Relaxed crystal structures

NiInSb (F-43m), relaxed in r2SCAN+rVV10:
{"group": "F-43m", "cell": {"a": 6.192}, "sites": [["Ni", "4a", 0, 0, 0], ["In", "4c", 0.25, 0.25, 0.25], ["Sb", "4d", 0.75, 0.75, 0.75]]}

NiInSb (F-43m), relaxed in LDA:
{"group": "F-43m", "cell": {"a": 6.125}, "sites": [["Ni", "4a", 0, 0, 0], ["In", "4c", 0.25, 0.25, 0.25], ["Sb", "4d", 0.75, 0.75, 0.75]]}

CaIn2Sb2 (P63/mmc), relaxed in r2SCAN+rVV10:
{"group": "P6_3/mmc", "cell": {"a": 4.46, "c": 18.406}, "sites": [["Ca", "2a", 0, 0, 0], ["In", "4f", "1/3", "2/3", 0.1743], ["Sb", "4f", "1/3", "2/3", 0.6054]]}

Cs3In2Sb2 (Immm), relaxed in r2SCAN+rVV10:
{"group": "Immm", "cell": {"a": 4.615, "b": 6.086, "c": 22.152}, "sites": [["Cs", "2a", 0, 0, 0], ["Cs", "4j", 0.5, 0, 0.1862], ["In", "4i", 0, 0, 0.438], ["Sb", "4j", 0.5, 0, 0.3651]]}

In4SbTe3 (I4/mmm), relaxed in r2SCAN+rVV10:
{"group": "I4/mmm", "cell": {"a": 6.142, "c": 12.314}, "sites": [["In", "4c", 0, 0.5, 0], ["In", "4e", 0, 0, 0.2454], ["Sb", "2a", 0, 0, 0], ["Te", "2b", 0, 0, 0.5], ["Te", "4d", 0, 0.5, 0.25]]}
